Relaxed point defects in Ca3VN3 (Cmcm)

Each is one defect in a periodic cell, named by the atoms that it adds and removes. Nearby atoms may have rearranged, and its site needn't be the most stable one. Unless it was free, the lattice is the bulk crystal's, which may come from another functional.

One interstitial V atom (Ca24N24V9, charge +2, atomic moments summing to 2.6 μB), loosely relaxed in r2SCAN:
57
Lattice="-8.4902 0 5.0526 -8.4902 0 -5.0526 0 -10.329 0" pbc="T T T"
Ca -8.469 -9.224 -3.836
Ca -10.309 -6.376 -3.816
Ca -6.714 -6.255 -3.791
N -10.183 -3.914 -3.754
N -6.892 -3.842 -3.795
V -8.564 -3.132 -3.761
N -8.575 -1.314 -3.732
Ca -6.199 -1.378 -3.649
Ca -10.781 -8.961 -1.399
Ca -6.012 -9.183 -1.258
Ca -2.476 -9.176 -1.259
N -8.404 -9.022 -1.316
V -8.415 -7.204 -1.289
N -10.088 -6.495 -1.254
N -6.797 -6.423 -1.295
Ca -12.737 -6.317 -1.261
Ca -4.246 -6.269 -1.254
Ca -10.267 -4.081 -1.258
N -12.735 -3.938 -1.257
N -4.244 -3.847 -1.267
V -12.735 -2.132 -1.285
Ca -6.672 -3.961 -1.233
V -4.245 -2.043 -1.24
N -5.905 -1.308 -1.226
N -2.586 -1.303 -1.227
Ca -8.512 -1.112 -1.213
N -14.221 -1.124 -1.087
N -11.251 -1.12 -1.088
V -12.735 -0.005 0.002
N -14.22 -9.22 1.092
N -11.25 -9.215 1.091
Ca -8.509 -9.225 1.216
N -5.905 -9.037 1.231
N -2.585 -9.032 1.23
V -4.246 -8.297 1.243
Ca -6.673 -6.374 1.235
V -12.736 -8.208 1.29
N -4.247 -6.493 1.271
N -12.736 -6.403 1.261
Ca -10.267 -6.259 1.263
Ca -4.244 -4.07 1.258
Ca -12.733 -4.024 1.265
N -6.798 -3.912 1.296
N -10.09 -3.844 1.26
V -8.417 -3.133 1.292
N -8.406 -1.315 1.32
Ca -6.014 -1.164 1.262
Ca -2.478 -1.158 1.261
Ca -10.782 -1.376 1.404
N -8.573 -9.021 3.737
Ca -6.198 -8.963 3.652
V -8.562 -7.204 3.763
N -6.889 -6.493 3.796
N -10.182 -6.425 3.759
Ca -6.714 -4.078 3.793
Ca -10.308 -3.964 3.821
Ca -8.472 -1.111 3.841

One interstitial V atom (Ca24N24V9, charge +4, atomic moments summing to 0.9 μB), loosely relaxed in r2SCAN:
57
Lattice="-8.4902 0 5.0526 -8.4902 0 -5.0526 0 -10.329 0" pbc="T T T"
N -8.259 -1.14 -4.046
V -8.424 -3.031 -3.858
Ca -6.712 -6.295 -3.789
Ca -10.301 -6.216 -3.784
N -6.842 -3.863 -3.77
N -10.058 -3.753 -3.792
Ca -8.85 -9.02 -3.586
Ca -5.857 -1.597 -3.453
Ca -6.096 -9.157 -1.284
Ca -2.456 -9.122 -1.258
N -6.834 -6.465 -1.304
N -10.13 -6.395 -1.293
Ca -4.303 -6.306 -1.273
Ca -12.614 -6.192 -1.278
Ca -10.29 -3.902 -1.266
N -4.234 -3.881 -1.279
N -11.13 -1.291 -1.288
N -2.655 -1.228 -1.292
Ca -10.957 -9.122 -1.229
N -8.532 -9 -1.206
V -8.496 -7.171 -1.239
Ca -6.697 -4.015 -1.226
N -12.765 -3.745 -1.241
V -4.239 -2.067 -1.166
V -12.772 -1.956 -1.21
Ca -8.466 -1.102 -1.233
N -5.897 -1.332 -1.149
N -14.476 -1.04 -1.067
V -15.542 0 -0.005
N -14.477 -9.289 1.06
N -5.896 -8.996 1.145
Ca -8.466 -9.225 1.23
V -12.773 -8.373 1.206
V -4.238 -8.261 1.161
N -12.765 -6.583 1.239
Ca -6.696 -6.31 1.22
V -8.497 -3.155 1.236
N -8.533 -1.326 1.202
Ca -10.958 -1.205 1.224
N -2.654 -9.099 1.287
N -11.132 -9.037 1.283
Ca -10.29 -6.426 1.265
N -4.234 -6.448 1.277
Ca -12.615 -4.135 1.275
Ca -4.302 -4.022 1.269
N -10.13 -3.933 1.293
N -6.835 -3.861 1.298
Ca -6.097 -1.171 1.282
Ca -2.456 -1.205 1.254
Ca -5.856 -8.728 3.45
Ca -8.852 -1.309 3.583
N -10.058 -6.575 3.792
N -6.843 -6.465 3.762
Ca -10.301 -4.112 3.783
Ca -6.712 -4.033 3.783
V -8.425 -7.298 3.854
N -8.259 -9.188 4.038

One interstitial V atom (Ca24N24V9, charge -2, atomic moments summing to 1 μB), loosely relaxed in r2SCAN:
57
Lattice="-8.4902 0 5.0526 -8.4902 0 -5.0526 0 -10.329 0" pbc="T T T"
Ca -8.519 -9.223 -3.803
Ca -10.313 -6.356 -3.802
Ca -6.658 -6.358 -3.803
N -10.213 -3.943 -3.798
N -6.957 -3.911 -3.798
V -8.598 -3.161 -3.797
N -8.638 -1.329 -3.801
V -4.244 -2.004 -1.392
Ca -6.057 -9.175 -1.292
Ca -2.429 -9.167 -1.293
N -8.492 -9.024 -1.278
V -8.49 -7.205 -1.276
N -10.129 -6.444 -1.269
N -6.852 -6.442 -1.28
Ca -12.736 -6.26 -1.259
Ca -4.246 -6.259 -1.286
N -12.733 -3.889 -1.299
Ca -6.635 -3.944 -1.292
N -4.243 -3.887 -1.253
N -14.426 -1.27 -1.35
N -11.038 -1.27 -1.349
Ca -8.491 -1.124 -1.273
Ca -14.536 -9.175 -1.247
Ca -10.93 -9.171 -1.249
Ca -10.342 -3.949 -1.249
V -12.733 -2.005 -1.163
N -5.94 -1.273 -1.204
N -2.554 -1.263 -1.203
Ca -8.454 -9.223 1.249
Ca -6.667 -6.352 1.249
V -12.734 -1.756 1.249
Ca -10.63 -1.288 1.246
Ca -2.493 -1.167 1.248
N -14.411 -9.064 1.257
N -11.057 -9.059 1.254
N -5.889 -9.031 1.255
N -2.599 -9.025 1.254
V -12.735 -8.35 1.254
V -4.245 -8.279 1.256
N -12.736 -6.533 1.26
N -4.246 -6.47 1.256
Ca -10.323 -6.362 1.251
Ca -12.733 -4.006 1.251
Ca -4.243 -4.033 1.251
N -10.021 -3.914 1.255
N -6.765 -3.939 1.254
V -8.382 -3.16 1.256
Ca -14.839 -1.293 1.252
N -8.342 -1.329 1.255
Ca -5.996 -1.173 1.251
N -8.483 -9.024 3.774
V -8.488 -7.205 3.776
N -10.127 -6.445 3.774
N -6.85 -6.441 3.782
Ca -10.342 -3.948 3.761
Ca -6.634 -3.945 3.802
Ca -8.491 -1.124 3.78

One interstitial N atom (Ca24N25V8, charge +1), relaxed in r2SCAN:
57
Lattice="-8.4902 0 5.0526 -8.4902 0 -5.0526 0 -10.329 0" pbc="T T T"
Ca -8.575 -9.178 -3.799
Ca -6.694 -6.433 -3.798
Ca -10.296 -6.301 -3.798
N -7.029 -3.963 -3.801
N -10.286 -3.825 -3.8
V -8.609 -3.124 -3.801
N -8.62 -1.294 -3.8
V -4.246 -2.035 -1.829
N -4.244 -3.815 -1.379
Ca -14.543 -9.114 -1.268
Ca -10.924 -9.115 -1.268
Ca -6.055 -9.114 -1.283
Ca -2.432 -9.116 -1.283
N -8.489 -9.03 -1.274
V -8.489 -7.205 -1.273
N -10.135 -6.449 -1.284
N -6.843 -6.448 -1.259
Ca -12.734 -6.288 -1.285
Ca -4.243 -6.291 -1.268
Ca -6.672 -3.967 -1.319
N -5.811 -1.306 -1.308
N -2.679 -1.308 -1.309
Ca -8.493 -1.112 -1.276
Ca -10.308 -3.967 -1.231
N -12.736 -3.813 -1.164
N -14.303 -1.306 -1.235
N -11.17 -1.306 -1.235
V -12.736 -2.033 -0.713
N -5.862 -9.09 1.25
N -2.628 -9.089 1.248
N -12.734 -6.56 1.249
N -8.358 -1.294 1.249
Ca -8.406 -9.178 1.253
N -14.433 -9.01 1.251
N -11.037 -9.01 1.251
V -12.735 -8.349 1.251
V -4.245 -8.29 1.251
N -4.245 -6.461 1.25
Ca -10.284 -6.433 1.255
Ca -6.684 -6.301 1.254
Ca -12.733 -4.247 1.253
Ca -4.244 -4.08 1.254
N -9.95 -3.963 1.253
N -6.692 -3.825 1.251
V -8.369 -3.125 1.251
N -12.735 -2.003 1.254
Ca -6.01 -1.195 1.255
Ca -2.477 -1.195 1.253
Ca -14.761 -1.072 1.255
Ca -10.707 -1.072 1.253
Ca -10.305 -3.968 3.735
N -8.488 -9.031 3.778
V -8.488 -7.205 3.779
N -10.134 -6.449 3.795
N -6.842 -6.448 3.767
Ca -6.673 -3.967 3.821
Ca -8.486 -1.112 3.777

One interstitial N atom (Ca24N25V8, charge -1), loosely relaxed in r2SCAN:
57
Lattice="-8.4902 0 5.0526 -8.4902 0 -5.0526 0 -10.329 0" pbc="T T T"
Ca -8.511 -9.186 -3.816
Ca -10.309 -6.311 -3.808
Ca -6.675 -6.346 -3.815
N -10.171 -3.867 -3.804
N -6.917 -3.909 -3.783
V -8.528 -3.114 -3.805
N -8.544 -1.289 -3.83
N -14.387 -1.245 -1.406
N -11.082 -1.243 -1.404
Ca -14.533 -9.125 -1.281
Ca -10.933 -9.121 -1.282
Ca -6.072 -9.107 -1.276
Ca -2.415 -9.105 -1.276
N -8.502 -8.986 -1.294
V -8.492 -7.166 -1.288
N -10.133 -6.411 -1.288
N -6.845 -6.418 -1.279
Ca -12.735 -6.223 -1.273
Ca -4.245 -6.243 -1.268
Ca -10.334 -3.924 -1.265
Ca -6.68 -3.939 -1.281
N -12.733 -3.833 -1.34
N -4.246 -3.824 -1.282
N -5.894 -1.242 -1.285
N -2.597 -1.241 -1.287
Ca -8.548 -1.094 -1.283
V -4.246 -1.997 -1.165
V -12.735 -1.972 -0.979
N -12.735 -1.952 0.731
Ca -8.47 -9.187 1.237
N -14.413 -8.976 1.244
N -11.06 -8.97 1.243
N -5.896 -9.001 1.231
N -2.599 -8.998 1.23
V -12.738 -8.277 1.249
N -12.736 -6.477 1.243
Ca -10.303 -6.351 1.239
N -4.25 -6.443 1.234
Ca -6.681 -6.307 1.243
N -6.808 -3.863 1.245
V -8.452 -3.114 1.247
N -8.437 -1.289 1.22
Ca -6.032 -1.154 1.233
Ca -2.46 -1.149 1.232
V -4.248 -8.257 1.251
Ca -12.732 -4.055 1.294
Ca -4.242 -3.998 1.269
N -10.062 -3.913 1.271
Ca -14.635 -1.109 1.326
Ca -10.836 -1.103 1.323
N -8.472 -8.986 3.76
V -8.481 -7.166 3.765
N -10.131 -6.424 3.776
N -6.843 -6.404 3.763
Ca -10.302 -3.946 3.773
Ca -6.644 -3.917 3.786
Ca -8.442 -1.093 3.77

One interstitial N atom (Ca24N25V8, charge -3), loosely relaxed in r2SCAN:
57
Lattice="-8.4902 0 5.0526 -8.4902 0 -5.0526 0 -10.329 0" pbc="T T T"
Ca -8.502 -9.212 -3.772
Ca -6.634 -6.473 -3.804
Ca -10.317 -6.325 -3.764
N -10.157 -3.878 -3.825
N -6.873 -3.931 -3.767
V -8.493 -3.134 -3.808
N -8.483 -1.318 -3.839
N -10.879 -1.439 -1.44
Ca -14.515 -9.294 -1.251
Ca -6.101 -9.107 -1.259
Ca -2.431 -9.109 -1.26
V -8.529 -7.203 -1.251
N -10.147 -6.408 -1.28
Ca -4.263 -6.303 -1.285
Ca -6.707 -4.009 -1.284
N -4.266 -3.888 -1.274
Ca -10.409 -3.829 -1.258
N -5.887 -1.273 -1.278
N -2.64 -1.276 -1.278
Ca -8.522 -1.128 -1.286
Ca -10.996 -9.294 -1.249
N -8.536 -9.017 -1.224
N -6.863 -6.46 -1.24
Ca -12.754 -6.248 -1.233
N -12.758 -3.716 -1.192
V -4.264 -2.054 -1.244
V -12.757 -1.673 -1.067
N -12.753 -0.04 -0.024
V -12.753 -8.559 1.128
N -12.755 -6.635 1.196
Ca -12.756 -4.05 1.215
N -6.865 -3.88 1.228
V -8.528 -3.132 1.246
N -8.536 -1.317 1.215
Ca -8.521 -9.212 1.279
N -5.894 -9.046 1.269
N -2.634 -9.045 1.269
V -4.264 -8.274 1.251
Ca -10.387 -6.472 1.251
N -4.266 -6.44 1.268
Ca -6.706 -6.326 1.286
Ca -4.265 -4.014 1.3
N -10.15 -3.926 1.286
Ca -6.102 -1.213 1.257
Ca -2.429 -1.215 1.26
Ca -14.521 -1.054 1.258
Ca -10.986 -1.057 1.259
N -14.596 -8.912 1.416
N -10.909 -8.912 1.417
N -6.139 -1.438 3.611
N -8.485 -9.016 3.83
V -8.492 -7.202 3.803
N -10.158 -6.459 3.815
N -6.873 -6.409 3.77
Ca -10.314 -4.007 3.767
Ca -6.616 -3.834 3.794
Ca -8.494 -1.128 3.768

One interstitial N atom (Ca24N25V8, charge -2, atomic moments summing to 0.7 μB), loosely relaxed in r2SCAN:
57
Lattice="-8.4902 0 5.0526 -8.4902 0 -5.0526 0 -10.329 0" pbc="T T T"
N -8.479 -1.311 -3.875
Ca -8.505 -9.203 -3.781
Ca -6.657 -6.448 -3.796
Ca -10.317 -6.33 -3.762
N -10.147 -3.884 -3.83
N -6.858 -3.902 -3.763
V -8.49 -3.129 -3.827
N -10.956 -1.432 -1.575
Ca -6.12 -9.079 -1.254
Ca -2.41 -9.083 -1.254
V -8.552 -7.205 -1.251
N -10.162 -6.395 -1.267
Ca -4.266 -6.294 -1.253
Ca -6.716 -4.014 -1.281
Ca -10.406 -3.852 -1.271
N -5.89 -1.274 -1.295
N -2.639 -1.275 -1.296
Ca -8.56 -1.127 -1.321
Ca -14.49 -9.309 -1.226
Ca -11.021 -9.31 -1.227
N -8.564 -9.025 -1.238
N -6.882 -6.474 -1.244
Ca -12.755 -6.246 -1.214
N -4.266 -3.879 -1.244
V -4.265 -2.052 -1.233
N -12.755 -3.735 -1.093
V -12.754 -1.685 -1.049
N -12.754 -0.229 0.089
V -12.752 -8.48 1.2
N -6.873 -3.885 1.221
V -8.529 -3.127 1.226
N -8.538 -1.309 1.176
Ca -6.124 -1.191 1.174
Ca -2.406 -1.193 1.174
Ca -8.513 -9.201 1.271
N -5.891 -9.042 1.255
N -2.635 -9.043 1.254
V -4.263 -8.27 1.27
N -12.757 -6.61 1.252
Ca -10.37 -6.444 1.26
N -4.265 -6.435 1.286
Ca -6.704 -6.332 1.287
Ca -12.754 -4.067 1.259
Ca -4.264 -4.009 1.315
N -10.159 -3.901 1.291
Ca -14.551 -1.074 1.325
Ca -10.956 -1.074 1.324
N -14.572 -8.914 1.404
N -10.934 -8.915 1.405
N -6.062 -1.432 3.476
Ca -8.461 -1.128 3.733
N -8.458 -9.026 3.816
V -8.476 -7.206 3.802
N -10.144 -6.472 3.813
N -6.864 -6.397 3.783
Ca -10.305 -4.012 3.772
Ca -6.613 -3.853 3.78

Ca in place of one V atom (Ca25N24V7, charge -1), relaxed in r2SCAN:
56
Lattice="-8.4902 0 5.0526 -8.4902 0 -5.0526 0 -10.329 0" pbc="T T T"
Ca -8.491 -3.311 -4.169
Ca -8.49 -9.143 -3.793
Ca -10.382 -6.374 -3.791
Ca -6.601 -6.372 -3.792
N -8.49 -1.082 -3.767
N -10.495 -4.06 -3.734
N -6.486 -4.058 -3.735
Ca -10.368 -3.985 -1.35
Ca -6.612 -3.983 -1.352
Ca -14.551 -9.121 -1.252
Ca -10.916 -9.134 -1.273
Ca -6.063 -9.135 -1.273
Ca -2.429 -9.121 -1.252
V -8.49 -7.192 -1.261
Ca -12.705 -6.278 -1.273
Ca -4.276 -6.277 -1.273
N -12.725 -3.827 -1.27
N -4.256 -3.828 -1.269
V -12.733 -2.012 -1.263
V -4.247 -2.012 -1.263
N -14.395 -1.275 -1.251
N -11.081 -1.262 -1.26
N -5.899 -1.263 -1.26
N -2.587 -1.274 -1.252
Ca -8.491 -1.056 -1.334
N -8.489 -9.003 -1.243
N -10.142 -6.454 -1.244
N -6.838 -6.452 -1.246
Ca -8.491 -9.204 1.247
Ca -10.283 -6.35 1.247
Ca -6.7 -6.348 1.246
Ca -12.714 -4.04 1.245
Ca -4.266 -4.04 1.245
N -11.048 -9.088 1.263
N -5.934 -9.089 1.265
N -14.341 -9.028 1.262
N -2.641 -9.027 1.261
V -12.685 -8.312 1.261
V -4.298 -8.313 1.261
N -12.662 -6.511 1.252
N -4.321 -6.512 1.252
N -10.11 -3.892 1.264
N -6.871 -3.89 1.26
V -8.491 -3.12 1.327
N -8.492 -1.305 1.27
Ca -14.589 -1.199 1.275
Ca -10.918 -1.197 1.258
Ca -6.065 -1.198 1.258
Ca -2.391 -1.196 1.276
N -8.49 -8.962 3.754
V -8.49 -7.153 3.772
N -10.149 -6.431 3.763
N -6.831 -6.429 3.762
Ca -10.43 -4.011 3.773
Ca -6.551 -4.009 3.773
Ca -8.491 -0.988 3.802

Ca in place of one V atom (Ca25N24V7, charge -3), relaxed in r2SCAN:
56
Lattice="-8.4902 0 5.0526 -8.4902 0 -5.0526 0 -10.329 0" pbc="T T T"
Ca -8.49 -9.111 -3.806
Ca -10.398 -6.38 -3.8
Ca -6.584 -6.378 -3.801
N -10.551 -4.125 -3.79
N -6.43 -4.123 -3.792
Ca -8.491 -3.303 -3.798
N -8.491 -1.003 -3.791
Ca -14.56 -9.121 -1.274
Ca -10.909 -9.122 -1.274
Ca -6.071 -9.124 -1.274
Ca -2.42 -9.121 -1.274
V -8.49 -7.197 -1.256
Ca -12.736 -6.237 -1.276
Ca -4.245 -6.236 -1.276
Ca -10.347 -4.001 -1.333
Ca -6.633 -3.999 -1.334
N -12.736 -3.797 -1.27
N -4.244 -3.796 -1.271
V -12.736 -1.986 -1.277
V -4.244 -1.986 -1.278
N -14.38 -1.225 -1.268
N -11.094 -1.226 -1.286
N -5.888 -1.228 -1.287
N -2.6 -1.225 -1.268
Ca -8.49 -1.102 -1.341
N -8.49 -8.997 -1.215
N -10.158 -6.487 -1.243
N -6.823 -6.486 -1.244
Ca -12.692 -4.016 1.249
Ca -4.289 -4.016 1.249
Ca -14.6 -1.166 1.249
Ca -10.89 -1.208 1.247
Ca -6.091 -1.209 1.248
Ca -2.383 -1.164 1.249
Ca -8.49 -9.234 1.252
N -11.05 -9.097 1.253
N -5.932 -9.099 1.253
N -14.343 -9.011 1.252
N -2.639 -9.01 1.25
V -12.68 -8.309 1.252
V -4.302 -8.309 1.252
N -12.643 -6.515 1.253
N -4.339 -6.514 1.252
Ca -10.274 -6.334 1.253
Ca -6.708 -6.333 1.252
N -10.119 -3.918 1.263
N -6.862 -3.917 1.261
V -8.491 -3.137 1.253
N -8.491 -1.287 1.252
N -8.49 -8.994 3.732
V -8.49 -7.193 3.761
N -10.161 -6.487 3.752
N -6.82 -6.485 3.751
Ca -10.347 -4 3.836
Ca -6.634 -3.998 3.836
Ca -8.491 -1.102 3.838

Ca in place of one N atom (Ca25N23V8, charge +1), loosely relaxed in r2SCAN:
56
Lattice="-8.4902 0 5.0526 -8.4902 0 -5.0526 0 -10.329 0" pbc="T T T"
Ca -8.503 -9.311 -3.796
Ca -10.327 -6.412 -3.796
Ca -6.699 -6.373 -3.796
N -10.43 -3.969 -3.793
V -8.85 -3.209 -3.79
Ca -6.574 -2.244 -3.783
N -8.762 -1.391 -3.788
N -5.869 -1.207 -1.622
N -2.658 -1.332 -1.387
Ca -10.949 -9.197 -1.259
Ca -2.452 -9.199 -1.272
Ca -14.61 -9.068 -1.265
N -8.541 -9.08 -1.268
Ca -6.126 -9.066 -1.266
V -8.539 -7.26 -1.267
N -6.864 -6.569 -1.256
N -10.167 -6.48 -1.25
Ca -12.704 -6.285 -1.276
Ca -4.216 -6.286 -1.253
Ca -10.318 -3.995 -1.284
N -4.322 -3.871 -1.297
V -4.3 -2.067 -1.341
Ca -8.474 -1.203 -1.314
Ca -6.77 -4.18 -1.194
N -12.814 -3.869 -1.246
V -12.793 -2.065 -1.202
N -11.151 -1.33 -1.146
N -14.356 -1.206 -0.884
Ca -6.007 -1.173 1.243
Ca -8.506 -9.274 1.256
N -11.262 -9.208 1.263
N -5.921 -9.111 1.264
N -2.615 -9.108 1.262
N -14.365 -8.708 1.266
V -4.257 -8.368 1.261
V -12.692 -8.076 1.26
N -4.258 -6.561 1.264
Ca -6.667 -6.505 1.257
N -12.622 -6.31 1.257
Ca -10.183 -6.287 1.256
Ca -4.324 -4.114 1.256
Ca -12.503 -4.043 1.255
N -6.813 -4.029 1.262
N -10.075 -3.876 1.261
V -8.394 -3.194 1.263
Ca -10.655 -1.387 1.26
N -8.337 -1.369 1.27
Ca -2.592 -1.189 1.255
Ca -13.23 -0.35 1.252
Ca -6.769 -4.18 3.718
N -8.536 -9.081 3.782
V -8.539 -7.263 3.78
N -6.866 -6.571 3.766
N -10.166 -6.479 3.765
Ca -10.314 -3.997 3.804
Ca -8.463 -1.202 3.844

Ca in place of one N atom (Ca25N23V8, charge +3, atomic moments summing to 1.3 μB), loosely relaxed in r2SCAN:
56
Lattice="-8.4902 0 5.0526 -8.4902 0 -5.0526 0 -10.329 0" pbc="T T T"
Ca -8.514 -9.309 -3.795
Ca -10.355 -6.473 -3.793
Ca -6.682 -6.453 -3.794
N -10.437 -3.971 -3.792
V -8.855 -3.288 -3.793
Ca -6.502 -2.107 -3.805
N -8.724 -1.49 -3.794
N -5.9 -1.223 -1.66
N -2.683 -1.34 -1.404
Ca -10.953 -9.184 -1.264
Ca -2.446 -9.181 -1.264
Ca -14.601 -9.067 -1.257
N -8.544 -9.062 -1.276
Ca -6.126 -9.069 -1.267
V -8.538 -7.238 -1.281
N -10.161 -6.452 -1.258
N -6.869 -6.536 -1.281
Ca -12.714 -6.306 -1.281
Ca -10.363 -4.008 -1.26
N -4.349 -3.88 -1.307
V -4.324 -2.073 -1.346
Ca -8.473 -1.145 -1.288
Ca -4.224 -6.309 -1.247
N -12.841 -3.877 -1.223
V -12.813 -2.071 -1.182
Ca -6.755 -4.183 -1.135
N -11.169 -1.34 -1.143
N -14.397 -1.226 -0.902
Ca -8.516 -9.253 1.258
N -11.223 -9.157 1.26
N -5.928 -9.102 1.263
N -2.614 -9.118 1.262
N -14.343 -8.746 1.259
V -4.261 -8.371 1.262
V -12.684 -8.064 1.263
N -4.268 -6.565 1.263
Ca -6.674 -6.535 1.259
N -12.648 -6.296 1.26
Ca -10.18 -6.315 1.258
Ca -4.341 -4.127 1.259
Ca -12.457 -4.045 1.263
N -6.814 -4.043 1.261
N -10.057 -3.879 1.26
V -8.387 -3.2 1.26
Ca -10.638 -1.403 1.253
N -8.332 -1.38 1.259
Ca -2.588 -1.191 1.261
Ca -5.998 -1.147 1.274
Ca -13.1 -0.32 1.276
Ca -6.756 -4.187 3.655
N -8.531 -9.06 3.794
V -8.54 -7.237 3.799
N -10.163 -6.451 3.777
N -6.869 -6.539 3.796
Ca -10.362 -4.008 3.78
Ca -8.489 -1.144 3.808

Ca in place of one N atom (Ca25N23V8, charge -1), loosely relaxed in r2SCAN:
56
Lattice="-8.4902 0 5.0526 -8.4902 0 -5.0526 0 -10.329 0" pbc="T T T"
Ca -6.675 -6.357 -3.8
Ca -10.349 -6.256 -3.78
N -10.142 -3.874 -3.806
V -8.46 -3.214 -3.829
N -6.785 -3.91 -3.736
Ca -8.863 -8.935 -3.618
Ca -5.865 -1.576 -3.447
Ca -14.493 -8.873 -1.468
Ca -6.13 -9.164 -1.306
N -6.847 -6.456 -1.279
N -10.169 -6.402 -1.287
Ca -4.305 -6.313 -1.273
Ca -12.692 -6.229 -1.263
Ca -10.284 -3.913 -1.275
N -12.728 -3.84 -1.253
N -11.067 -1.284 -1.268
N -14.339 -1.231 -1.33
N -2.676 -1.23 -1.323
Ca -10.975 -9.153 -1.23
Ca -2.447 -9.123 -1.233
N -8.541 -8.977 -1.182
V -8.521 -7.152 -1.237
Ca -6.713 -4.002 -1.23
N -4.252 -3.911 -1.229
V -4.248 -2.086 -1.164
V -12.716 -2.019 -1.234
Ca -8.486 -1.096 -1.246
N -5.879 -1.317 -1.095
Ca -15.762 -0.197 0.101
N -5.943 -8.997 1.209
V -12.725 -8.346 1.243
V -4.288 -8.273 1.215
N -12.738 -6.52 1.248
V -8.512 -3.196 1.233
N -8.549 -1.371 1.173
Ca -10.985 -1.19 1.198
N -14.331 -9.182 1.256
Ca -8.523 -9.235 1.261
N -11.067 -9.069 1.272
N -2.691 -9.094 1.327
N -4.274 -6.46 1.272
Ca -10.309 -6.409 1.272
Ca -6.721 -6.349 1.271
Ca -12.666 -4.121 1.286
N -10.155 -3.955 1.289
Ca -4.319 -4.043 1.291
N -6.851 -3.914 1.29
Ca -2.393 -1.253 1.251
Ca -6.103 -1.165 1.303
Ca -8.881 -1.257 3.508
N -8.5 -9.074 3.813
V -8.51 -7.204 3.829
N -10.174 -6.49 3.815
N -6.846 -6.465 3.792
Ca -10.301 -4.054 3.81
Ca -6.693 -3.899 3.819

Ca in place of one N atom (Ca25N23V8, charge +2, atomic moments summing to 0.8 μB), loosely relaxed in r2SCAN:
56
Lattice="-8.4902 0 5.0526 -8.4902 0 -5.0526 0 -10.329 0" pbc="T T T"
Ca -8.498 -9.311 -3.796
Ca -10.342 -6.453 -3.794
Ca -6.688 -6.4 -3.795
N -10.424 -3.973 -3.792
V -8.839 -3.262 -3.792
Ca -6.522 -2.154 -3.805
N -8.727 -1.449 -3.793
N -5.888 -1.218 -1.649
N -2.675 -1.329 -1.4
Ca -10.946 -9.187 -1.263
Ca -2.461 -9.185 -1.265
Ca -14.615 -9.067 -1.258
N -8.537 -9.072 -1.273
Ca -6.119 -9.068 -1.264
V -8.536 -7.251 -1.273
N -6.866 -6.553 -1.265
N -10.161 -6.465 -1.258
Ca -12.71 -6.296 -1.28
Ca -10.355 -4.005 -1.27
N -4.334 -3.872 -1.285
V -4.315 -2.068 -1.335
Ca -8.477 -1.167 -1.299
Ca -4.22 -6.298 -1.247
Ca -6.761 -4.18 -1.189
N -12.827 -3.872 -1.249
V -12.805 -2.069 -1.193
N -11.165 -1.329 -1.145
N -14.384 -1.219 -0.912
Ca -8.517 -9.26 1.257
N -11.235 -9.179 1.261
N -5.923 -9.109 1.265
N -2.614 -9.119 1.262
N -14.352 -8.731 1.261
V -4.258 -8.372 1.263
V -12.685 -8.072 1.261
N -4.264 -6.566 1.264
Ca -6.672 -6.517 1.259
N -12.627 -6.307 1.26
Ca -10.183 -6.295 1.257
Ca -4.331 -4.122 1.258
Ca -12.509 -4.048 1.262
N -6.813 -4.038 1.261
N -10.065 -3.872 1.261
V -8.389 -3.198 1.259
Ca -10.649 -1.406 1.254
N -8.338 -1.375 1.26
Ca -6.002 -1.161 1.274
Ca -2.58 -1.201 1.263
Ca -13.143 -0.33 1.275
Ca -6.764 -4.18 3.708
N -8.544 -9.071 3.788
V -8.539 -7.25 3.79
N -6.87 -6.552 3.78
N -10.165 -6.465 3.775
Ca -10.353 -4.005 3.792
Ca -8.49 -1.166 3.82

V in place of one Ca atom (Ca23N24V9, charge +1, atomic moments summing to 1.7 μB), loosely relaxed in r2SCAN:
56
Lattice="-8.4902 0 5.0526 -8.4902 0 -5.0526 0 -10.329 0" pbc="T T T"
Ca -8.388 -9.151 -3.788
Ca -10.281 -6.375 -3.792
N -6.9 -4.197 -3.802
N -10.159 -3.875 -3.783
V -8.511 -3.219 -3.78
N -8.465 -1.402 -3.791
V -6.551 -6.103 -3.606
N -6.809 -6.372 -1.698
Ca -14.533 -9.167 -1.266
Ca -6.021 -9.201 -1.271
Ca -10.903 -9.077 -1.277
Ca -2.41 -9.082 -1.256
N -8.455 -8.967 -1.258
V -8.457 -7.158 -1.332
N -10.106 -6.46 -1.263
Ca -12.825 -6.273 -1.258
Ca -4.256 -6.265 -1.272
Ca -10.317 -3.975 -1.253
N -12.733 -3.851 -1.266
N -4.237 -3.848 -1.257
V -12.74 -2.035 -1.262
V -4.246 -2.03 -1.262
N -14.403 -1.318 -1.255
N -5.917 -1.327 -1.266
N -11.109 -1.239 -1.257
N -2.616 -1.241 -1.265
Ca -8.525 -1.109 -1.265
Ca -6.669 -3.925 -1.245
N -5.892 -9.053 1.249
V -4.248 -8.28 1.249
N -4.265 -6.463 1.232
N -13.019 -6.429 1.239
N -6.891 -3.897 1.241
N -14.347 -9.191 1.268
Ca -8.449 -9.186 1.273
N -2.589 -9.011 1.259
N -11.133 -8.929 1.259
V -12.821 -8.279 1.261
Ca -10.338 -6.389 1.273
Ca -6.697 -6.354 1.344
Ca -12.683 -4.018 1.262
Ca -4.251 -4.043 1.266
N -10.164 -3.92 1.255
V -8.533 -3.129 1.26
N -8.526 -1.302 1.262
Ca -14.542 -1.221 1.26
Ca -6.087 -1.218 1.27
Ca -2.424 -1.164 1.265
Ca -10.953 -1.113 1.265
N -8.465 -8.988 3.807
N -10.118 -6.437 3.776
N -6.804 -6.407 3.837
Ca -10.303 -3.967 3.78
Ca -6.689 -3.979 3.787
Ca -8.504 -1.111 3.796
V -8.455 -7.167 3.854
